Relaxed structures: Fm-3m VN(100) on Fm-3m Ir(100)

4 cells of VN(100) on 5 of Ir(100), with [01-1] along [01-3]; the film is strained by +4.5% and +4.5% in the plane and −2.2% along its normal. The learned potential PET-MAD placed the film on the substrate, for up to three pairs of terminations. DFT then relaxed up to 6 Å on each side of the interface, with the rest of the substrate held and the rest of the film rigid, and the same atoms of each slab alone.

The strained slab of Fm-3m VN(100) alone (24 N and 24 V atoms), relaxed in r2SCAN+rVV10:
48
Lattice="2.71 5.4201 0 -5.4201 2.71 0 0 0 24" pbc="T T F"
N -0.878 2.747 6.958
N -3.546 4.253 6.973
N 0.884 5.414 6.964
N -1.877 6.614 6.97
V -0.038 1.026 7.205
V -2.676 1.713 7.204
V 1.645 3.613 7.21
V -1.645 4.54 7.207
N 0.11 0.677 9.049
N 1.294 3.462 9.044
N -1.279 4.679 9.036
N -2.815 2.054 9.053
V -0.805 2.588 9.068
V -3.367 4.233 9.06
V 0.814 5.554 9.077
V -2.037 6.593 9.057
V -0.122 0.488 11.027
V -2.606 2.283 11.039
N -0.624 2.722 11.049
V 1.44 3.579 11.05
V -1.459 4.638 11.036
N -1.982 6.764 11.044
N -3.456 4.125 11.05
N 0.601 5.457 11.051
N -0.009 0.679 13.012
N -2.719 2.034 13.012
V -0.686 2.711 13.012
N 1.346 3.389 13.012
V -3.396 4.066 13.012
N -1.364 4.744 13.012
V 0.669 5.421 13.012
V -2.041 6.776 13.012
N -0.671 2.721 15.016
N -3.381 4.076 15.016
N 0.684 5.431 15.016
N -2.026 6.786 15.016
V 0.01 0.693 15.072
V -2.7 2.048 15.072
V 1.365 3.403 15.072
V -1.345 4.758 15.072
V -0.682 2.714 16.865
V -3.392 4.069 16.865
V 0.673 5.424 16.865
V -2.037 6.779 16.865
N 0.001 0.682 17.073
N -2.709 2.037 17.073
N 1.356 3.392 17.073
N -1.354 4.747 17.073
